Relaxed surfaces of Cu2CdSiTe2Se2 (Fmm2)

Miller indices refer to the conventional cell with roughly a = 8.4 Å, b = 8.5 Å, c = 11.5 Å. A slab's termination, or an adsorbate's site, needn't be the most stable one. Unless it was free, the lattice is the bulk crystal's, which may come from another functional.

A (001) slab (3 Cd, 6 Cu, 6 Se, 3 Si and 6 Te atoms), relaxed in r2SCAN with the first 14 atoms held:
24
Lattice="5.9559 0 0 -0.0522 5.9557 0 0 0 31.3821" pbc="T T F"
Te 4.335 1.607 11.401
Te 1.569 4.349 11.401
Cu 2.978 0 12.857
Cu -0.026 2.978 12.857
Se 1.306 1.317 14.052
Se 4.598 4.638 14.052
Cd 2.952 2.978 15.444
Si 0 0 15.46
Te 4.573 1.371 17.068
Te 1.331 4.585 17.068
Cu 2.978 0 18.525
Cu -0.026 2.978 18.525
Se 1.646 1.661 19.72
Se 4.258 4.295 19.72
Cu 2.978 0 8.319
Se 1.593 1.778 8.333
Se 4.311 4.178 8.333
Cd 0 0 9.727
Si 2.952 2.978 9.781
Si 2.952 2.978 21.119
Cd 0 0 21.173
Te 4.497 1.835 22.78
Te 1.406 4.12 22.78
Cu 2.978 0 22.93

A (100) slab (3 Cd, 6 Cu, 6 Se, 3 Si and 6 Te atoms), relaxed in r2SCAN:
24
Lattice="7.0719 0 0 -2.0118 6.7797 0 0 0 26.9589" pbc="T T F"
Se 3.796 2.686 7.24
Cu 1.684 2.25 7.798
Te 2.771 6.056 8.945
Si 4.444 1.784 9.167
Te -0.136 2.401 9.359
Cd 0.426 5.061 9.892
Se 3.44 2.607 11.128
Cu 3.483 5.07 11.201
Cu 1.225 1.658 11.397
Se -1.232 6.044 11.658
Cd 4.515 1.771 13.479
Te 0.104 2.67 13.479
Si -0.08 5.197 13.479
Te 2.412 5.738 13.479
Se -1.232 6.044 15.3
Cu 1.225 1.658 15.562
Se 3.44 2.607 15.831
Cu 3.483 5.07 15.758
Cd 0.426 5.061 17.067
Te -0.136 2.401 17.6
Si 4.444 1.784 17.792
Te 2.771 6.056 18.014
Cu 1.684 2.25 19.161
Se 3.796 2.686 19.718

A (001) slab (3 Cd, 6 Cu, 6 Se, 3 Si and 6 Te atoms), relaxed in r2SCAN with the first 12 atoms held:
24
Lattice="5.9559 0 0 -0.0522 5.9557 0 0 0 29.9257" pbc="T T F"
Te 4.335 1.607 11.401
Te 1.569 4.349 11.401
Cu 2.978 0 12.857
Cu -0.026 2.978 12.857
Se 1.306 1.317 14.052
Se 4.598 4.638 14.052
Cd 2.952 2.978 15.444
Si 0 0 15.46
Te 4.573 1.371 17.068
Te 1.331 4.585 17.068
Cu 2.978 0 18.525
Cu -0.026 2.978 18.525
Cu 2.978 0 7.569
Cu -0.026 2.978 7.569
Se 1.557 1.571 8.235
Se 4.346 4.385 8.235
Cd 0 0 9.807
Si 2.952 2.978 9.76
Se 1.641 1.656 19.681
Se 4.262 4.3 19.681
Si 2.952 2.978 21.117
Cd 0 0 21.198
Te 4.302 1.64 22.72
Te 1.602 4.316 22.72

A (113) slab (4 Cd, 8 Cu, 8 Se, 4 Si and 8 Te atoms), relaxed in r2SCAN with the first 12 atoms held:
32
Lattice="5.9559 0 0 -2.8996 10.5796 0 0 0 26.7727" pbc="T T F"
Te 1.621 3.611 11.48
Cu 0.026 5.549 11.976
Se 1.358 7.591 12.095
Si 0.052 9.458 12.578
Te 4.335 0.897 13.202
Cu 2.978 3.034 13.571
Se -1.306 4.787 13.874
Cd 3.004 6.935 14.16
Te -1.331 9.162 14.67
Cu -0.026 0.52 15.166
Se 1.306 2.562 15.285
Si 0 4.429 15.769
Se 1.807 4.26 7.532
Te 2.073 8.802 7.686
Cu 0.06 3.001 8.231
Cd 0.681 6.562 8.429
Se 4.172 1.889 8.906
Cu 0.451 9.555 9.313
Si 3.078 3.875 9.41
Te -1.614 6.001 10.015
Cu 2.632 8.063 10.073
Se -1.346 9.712 10.741
Cd -0.019 1.381 10.916
Te 1.351 6.49 16.365
Cu -0.073 8.588 16.824
Se 1.621 10.379 17.031
Cd 2.896 2.145 17.459
Cu 3.452 6.233 17.655
Te 4.771 4.131 17.969
Si -2.515 10.102 18.325
Se -1.568 8.122 18.655
Te 1.338 1.302 19.634

A (111) slab (6 Cd, 12 Cu, 12 Se, 6 Si and 12 Te atoms), relaxed in r2SCAN with the first 22 atoms held:
48
Lattice="7.0498 0 0 -2.0622 10.8174 0 0 0 30.1967" pbc="T T F"
Te 3.383 3.271 11.795
Te -1.173 8.68 11.795
Cd 6.633 0.25 12.462
Cd 2.077 5.658 12.462
Se -0.433 5.003 13.285
Se 2.061 10.412 13.285
Cu 3.306 1.812 13.895
Cu -1.25 7.221 13.895
Te 0.889 1.433 14.64
Te 3.383 6.842 14.64
Si -0.404 3.552 15.106
Si 2.09 8.96 15.106
Se 4.411 3.144 15.617
Se -0.145 8.553 15.617
Cu 3.306 5.12 16.531
Cu -1.25 10.529 16.531
Te 0.889 4.479 17.067
Te 3.383 9.887 17.067
Cd 4.139 1.457 17.734
Cd -0.417 6.866 17.734
Se 1.629 0.802 18.557
Se 4.123 6.21 18.557
Se 4.542 9.197 8.125
Se 2.002 4.015 8.168
Cd 0.071 8.612 8.738
Te 3.375 0.39 9.05
Te 5.614 5.613 9.028
Cu 1.023 5.968 9.173
Cu 5.911 0.314 9.253
Si 2.018 2.51 9.778
Si 4.493 7.718 9.855
Se -0.172 2.046 10.464
Se 2.28 7.479 10.503
Cu 5.721 4.124 11.12
Cu 1.165 9.638 11.12
Cu 3.371 8.407 19.148
Cu 0.779 3.051 19.243
Te 0.918 8.069 19.841
Te 5.39 2.596 20.016
Si -0.446 10.217 20.34
Si 4.077 4.791 20.425
Se 4.43 9.629 20.902
Se 1.962 4.207 21.025
Cu 4.82 0.482 21.344
Cu 0.46 6.013 21.262
Te 2.623 0.03 22.549
Cd -0.846 8.182 22.464
Te 5.357 5.52 22.568
